Relaxed surfaces of SnK3OF5 (P21)

Miller indices refer to the conventional cell with roughly a = 6.2 Å, b = 6.4 Å, c = 8.8 Å, beta = 90.2°. A slab's termination, or an adsorbate's site, needn't be the most stable one. Unless it was free, the lattice is the bulk crystal's, which may come from another functional.

A (10-1) slab (30 F, 18 K, 6 O and 6 Sn atoms), relaxed in r2SCAN with the first 22 atoms held:
60
Lattice="6.3408 0 0 0 10.8455 0 0 0 30.6174" pbc="T T F"
K 3.168 2.531 12.704
K 6.338 7.898 12.847
F 2.126 9.103 13.672
F 0.926 3.268 13.763
K 0.35 0.638 14.009
K 2.992 6.133 14.065
F 4.862 9.623 14.183
F 4.528 3.882 14.441
O 0.275 6.023 14.534
F 2.971 0.641 14.598
Sn 0.008 4.292 15.273
Sn 3.178 9.614 15.345
F 6.142 2.419 16.019
O 3.445 7.883 16.083
F 1.358 10.024 16.177
F 1.692 4.283 16.435
K 3.52 2.422 16.608
K 6.162 7.772 16.552
F 5.296 4.803 16.945
F 4.097 10.638 16.854
K 3.168 6.007 17.771
K 6.338 0.529 17.913
K 6.338 4.455 7.947
F 2.279 5.406 8.483
F 1.061 10.673 8.837
K 0.346 8.192 9.11
F 5 6.167 9.192
K 2.932 2.406 9.31
F 4.564 0.354 9.377
F 2.933 7.901 9.424
O 0.236 2.602 9.482
Sn 6.336 0.846 10.196
Sn 3.199 6.08 10.19
O 3.475 4.373 10.98
F 1.341 6.477 10.99
F 6.152 9.845 11.059
F 1.691 0.908 11.365
K 3.416 9.74 11.354
K 6.126 4.307 11.566
F 4.063 7.136 11.732
F 5.293 1.406 11.858
F 2.123 1.654 18.76
F 0.892 6.769 18.886
K 2.956 9.599 19.051
F 4.862 2.152 19.252
K 0.246 4.165 19.263
F 2.982 4.06 19.559
F 4.511 7.429 19.627
O 0.305 9.533 19.638
Sn 3.166 2.214 20.421
Sn 0.029 7.825 20.427
O 3.406 0.458 21.135
F 1.394 2.706 21.24
F 6.104 6.005 21.193
K 6.103 0.654 21.307
F 1.83 7.739 21.426
K 3.517 5.713 21.507
F 4.232 3.233 21.78
F 5.449 8.5 22.134
K 3.168 9.451 22.671

A (011) slab (30 F, 18 K, 6 O and 6 Sn atoms), relaxed in r2SCAN with the first 23 atoms held:
60
Lattice="6.1446 0 0 0.0086 10.9627 0 0 0 31.0044" pbc="T T F"
F 0.582 4.165 12.061
K 4.649 5.561 12.879
K 1.495 10.939 12.953
F 2.453 6.455 13.913
F 3.683 0.657 14.138
K 4.655 9.043 14.082
F 4.156 3.302 14.24
F 0.124 1.637 14.384
K 1.492 3.89 14.496
O 1.165 9.06 14.625
F 6.012 6.363 14.92
Sn 4.601 1.818 15.547
Sn 1.535 7.4 15.475
F 3.359 7.939 16.218
F 2.777 2.341 16.301
F 1.98 5.676 16.444
F 5.554 3.334 16.536
K 1.489 10.922 16.636
O 4.971 0.466 16.831
K 4.644 5.723 17.083
F 0.582 7.832 17.233
K 1.487 3.644 18.125
K 4.649 9.229 18.052
K 1.632 7.297 7.989
F 2.698 2.887 8.9
F 4.053 10.294 8.904
F 3.889 7.595 9.015
K 4.666 5.027 9.164
K 1.552 0.311 9.35
F 0.272 8.927 9.252
O 1.161 5.401 9.474
F 6.073 2.713 9.699
Sn 1.56 3.73 10.318
Sn 4.653 9.031 10.304
F 2.816 9.556 11.099
F 3.297 4.306 11.217
F 5.551 10.638 11.23
F 1.957 2 11.322
K 1.5 7.257 11.542
O 5.045 7.782 11.688
K 4.639 2.025 11.839
F 3.554 4.504 19.24
K 4.657 1.781 19.304
F 2.436 9.9 19.266
F 0.095 5.195 19.554
F 4.297 7.058 19.624
O 1.386 1.695 19.715
K 1.406 7.454 19.846
F 5.91 10.217 20.19
Sn 1.55 0.092 20.723
Sn 4.593 5.365 20.765
F 3.449 0.406 21.45
K 1.456 3.671 21.508
F 2.864 5.994 21.586
O 4.863 3.723 21.695
K 4.3 8.826 21.713
F 5.691 6.651 21.849
F 1.718 9.361 21.775
F 0.851 0.927 22.466
K 4.712 1.772 23.107

A (101) slab (30 F, 18 K, 6 O and 6 Sn atoms), relaxed in r2SCAN with the first 22 atoms held:
60
Lattice="6.3408 0 0 0 10.8553 0 0 0 30.7454" pbc="T T F"
K 3.168 1.252 12.842
K 6.338 6.526 12.841
F 0.926 0.527 13.91
F 6.142 8.973 13.926
O 3.445 3.499 13.987
K 6.162 3.022 14.053
K 3.52 8.424 14.14
F 2.126 6.188 14.262
F 4.528 0.115 14.725
F 4.862 5.898 14.93
Sn 3.178 4.81 15.338
Sn 0.008 10.341 15.407
F 1.692 9.253 15.815
F 1.358 4.18 16.02
F 5.296 8.963 16.483
K 0.35 6.727 16.605
K 2.992 1.273 16.693
O 0.275 0.796 16.758
F 4.097 3.768 16.836
F 2.971 6.178 16.819
K 6.338 3.043 17.903
K 3.168 8.624 17.904
K 3.028 4.55 7.886
F 0.69 3.942 8.597
F 6.22 1.328 9.083
F 2.214 9.403 9.056
O 3.353 6.523 9.241
K 3.691 0.658 9.399
F 4.437 3.287 9.539
K 6.148 6.431 9.456
F 4.956 8.995 9.745
Sn 6.339 2.931 10.247
Sn 3.193 8.133 10.255
F 1.828 2.113 10.714
F 1.386 7.729 11.109
K 0.374 10.206 11.316
O 0.148 4.43 11.417
F 3.106 9.75 11.531
F 5.416 1.662 11.583
K 3.066 4.709 11.57
F 4.108 7.274 11.87
F 0.937 7.877 18.876
F 2.246 2.633 19.163
F 6.276 5.401 19.214
K 6.237 10.441 19.176
O 3.318 10.721 19.329
K 3.545 4.945 19.429
F 4.556 7.422 19.636
F 4.999 2.182 20.032
Sn 3.169 1.365 20.498
Sn 0.023 7.017 20.491
F 1.785 6.155 21.001
F 1.267 1.008 21.207
K 0.521 3.638 21.346
K 2.978 8.719 21.289
O 0.183 8.628 21.504
F 3.05 2.968 21.663
F 5.385 5.747 21.689
F 3.86 0.353 22.148
K 6.198 10.6 22.859

A (010) slab (20 F, 12 K, 4 O and 4 Sn atoms), relaxed in r2SCAN with the first 16 atoms held:
40
Lattice="6.1446 0 0 0.0086 8.9429 0 0 0 28.5759" pbc="T T F"
F 1.988 4.802 12.564
K 4.664 8.915 12.585
K 1.495 2.172 12.76
Sn 1.544 6.769 12.771
O 1.174 8.615 13.038
K 4.653 4.471 13.113
F 3.368 6.779 13.689
F 3.691 2.041 14.121
F 0.591 6.105 14.455
F 0.133 2.699 14.889
F 4.165 4.141 15.734
K 1.489 0.028 15.755
Sn 4.61 2.174 15.941
K 4.658 6.77 15.931
O 4.98 0.328 16.208
K 1.5 4.472 16.283
F 3.322 1.998 8.205
F 0.212 2.603 8.569
F 4.303 4.203 9.461
K 1.601 0.453 9.57
Sn 4.699 2.203 9.62
K 4.666 6.809 9.617
O 5.075 0.344 9.949
K 1.657 4.273 9.916
F 3.075 2.262 10.888
F 2.42 6.903 10.899
F 5.775 2.897 11.244
F 6.006 6.266 11.724
F 2.784 2.166 16.882
F 2.642 6.763 17.386
F 5.467 2.83 17.712
F 6.121 6.198 17.883
K 4.673 8.589 18.749
F 1.978 4.748 18.976
O 1.169 8.643 19.027
K 1.434 2.138 19.057
Sn 1.534 6.772 19.122
K 4.615 4.779 19.385
F 3.279 6.819 20.114
F 0.349 6.137 20.586
